Relaxed crystal structures

Rb2S3 (Cmc21), relaxed in PBEsol:
{"group": "Cmc2_1", "cell": {"a": 7.367, "b": 10.455, "c": 7.591}, "sites": [["Rb", "4a", 0, 0.0791, 0], ["Rb", "4a", 0, 0.3971, 0.2289], ["S", "4a", 0, 0.2967, 0.6898], ["S", "8b", 0.2278, 0.3386, 0.8442]]}

GaN (P63mc), relaxed in PBEsol:
{"group": "P6_3mc", "cell": {"a": 3.183, "c": 5.184}, "sites": [["Ga", "2b", "1/3", "2/3", 0], ["N", "2b", "1/3", "2/3", 0.3767]]}
